Relaxed point defects in SmMg2Ga4 (Immm)

Each is one defect in a periodic cell, named by the atoms that it adds and removes. Nearby atoms may have rearranged, and its site needn't be the most stable one. Unless it was free, the lattice is the bulk crystal's, which may come from another functional.

One interstitial H atom (Ga8HMg4Sm2), relaxed in r2SCAN with the lattice free:
15
Lattice="4.1531 4.1818 -0.0126 8.3258 -0.019 -0.0005 2.1062 -10.4579 -8.3514" pbc="T T T"
Sm 6.221 -6.214 -8.278
Ga 4.138 -8.283 -7.077
Ga 8.314 -8.286 -7.051
Ga 6.23 -4.104 -5.729
Ga 10.365 -4.08 -5.742
Mg 4.134 -6.171 -5.2
Mg 8.305 -6.184 -5.185
Mg 6.17 0.017 -3.059
Mg 10.4 0.008 -3.05
Ga 4.126 -2.151 -2.498
Ga 8.294 -2.028 -2.5
H 4.122 0.385 -2.351
Ga 6.232 2.174 -1.131
Ga 10.332 2.17 -1.147
Sm 4.124 0.088 -0.023
